Relaxed point defects in SmUN2 (R-3m)

Each is one defect in a periodic cell, named by the atoms that it adds and removes. Nearby atoms may have rearranged, and its site needn't be the most stable one. Unless it was free, the lattice is the bulk crystal's, which may come from another functional.

O in place of one N atom (N35OSm18U18), relaxed in r2SCAN:
72
Lattice="10.4664 0 0 -5.2332 -9.0642 0 13.9552 8.057 -11.6821" pbc="T T T"
Sm 12.211 1.007 -10.241
Sm 15.7 1.008 -10.241
Sm 19.188 1.027 -10.222
Sm 13.956 4.028 -10.241
Sm 17.445 4.029 -10.244
Sm 20.932 4.029 -10.244
Sm 15.717 7.04 -10.222
Sm 19.189 7.049 -10.244
Sm 22.661 7.04 -10.222
N 5.25 -3.012 -8.665
N 8.722 -3.013 -8.651
N 12.194 -3.012 -8.665
N 6.985 -0.004 -8.651
N 10.459 -0.004 -8.652
N 8.722 3.002 -8.665
N 13.955 0.001 -8.638
N 12.212 3.021 -8.638
N 15.699 3.021 -8.638
U 3.489 -4.028 -7.287
U 6.978 -4.029 -7.278
U 10.466 -4.029 -7.277
U 5.233 -1.006 -7.278
U 8.722 -1.007 -7.276
U 12.211 -1.007 -7.278
U 6.976 2.014 -7.277
U 10.467 2.014 -7.278
U 13.956 2.014 -7.275
N 3.49 -2.015 -5.844
N 6.976 -2.015 -5.842
N 10.467 -2.015 -5.841
N 5.232 1.008 -5.838
N 8.722 1.008 -5.841
N 12.212 1.008 -5.84
N 6.978 4.029 -5.841
N 10.466 4.03 -5.844
N 13.956 4.027 -5.838
U 5.233 -3.022 -4.407
U 8.721 -3.021 -4.404
U 12.212 -3.021 -4.405
U 6.978 -0.001 -4.404
U 10.466 0 -4.406
U 13.955 -0.001 -4.404
U 8.723 3.022 -4.405
U 12.21 3.022 -4.404
U 15.7 3.021 -4.395
N 3.489 -4.028 -3.044
N 6.977 -4.028 -3.044
N 10.466 -4.009 -3.017
N 5.233 -1.008 -3.044
N 8.729 -1.003 -3.031
N 12.204 -1.003 -3.031
N 6.995 2.004 -3.017
N 10.466 2.006 -3.031
N 13.939 2.005 -3.017
Sm -3.472 -8.048 -1.46
Sm 3.472 -8.047 -1.46
Sm 0 -2.034 -1.46
Sm 0 -8.056 -1.438
Sm -1.744 -5.036 -1.438
Sm 1.744 -5.036 -1.438
Sm 5.233 -5.035 -1.441
Sm 3.489 -2.015 -1.441
Sm 6.977 -2.014 -1.441
N -3.498 -6.058 0
N 3.498 -6.058 0
N 0 -6.043 0.001
N -1.736 -3.006 0
N 1.736 -3.006 0
N 5.233 -3.021 -0.001
O 0 0 0
N 3.471 0 0
N 6.995 0 0
